Relaxed crystal structures

TlI3 (R-3m), relaxed in r2SCAN+rVV10:
{"group": "R-3m", "cell": {"a": 6.469, "c": 13.076}, "sites": [["Tl", "3a", 0, 0, 0], ["I", "3b", 0, 0, 0.5], ["I", "6c", 0, 0, 0.2774]]}

TlI3 (R-3m), relaxed in r2SCAN+rVV10:
{"group": "R-3m", "cell": {"a": 4.699, "c": 29.964}, "sites": [["Tl", "3a", 0, 0, 0], ["I", "3b", 0, 0, 0.5], ["I", "6c", 0, 0, 0.4027]]}

TlIBr2 (R-3m), relaxed in r2SCAN+rVV10:
{"group": "R-3m", "cell": {"a": 6.115, "c": 12.498}, "sites": [["Tl", "3a", 0, 0, 0], ["I", "3b", 0, 0, 0.5], ["Br", "6c", 0, 0, 0.2837]]}

TlBr3 (R-3m), relaxed in r2SCAN+rVV10:
{"group": "R-3m", "cell": {"a": 6.04, "c": 11.661}, "sites": [["Tl", "3a", 0, 0, 0], ["Br", "3b", 0, 0, 0.5], ["Br", "6c", 0, 0, 0.281]]}

TlAuI2 (R-3m), relaxed in r2SCAN+rVV10:
{"group": "R-3m", "cell": {"a": 6.41, "c": 11.9}, "sites": [["Tl", "3a", 0, 0, 0], ["Au", "3b", 0, 0, 0.5], ["I", "6c", 0, 0, 0.2826]]}

TlICl2 (R-3m), relaxed in r2SCAN+rVV10:
{"group": "R-3m", "cell": {"a": 5.877, "c": 12.164}, "sites": [["Tl", "3a", 0, 0, 0], ["I", "3b", 0, 0, 0.5], ["Cl", "6c", 0, 0, 0.2904]]}
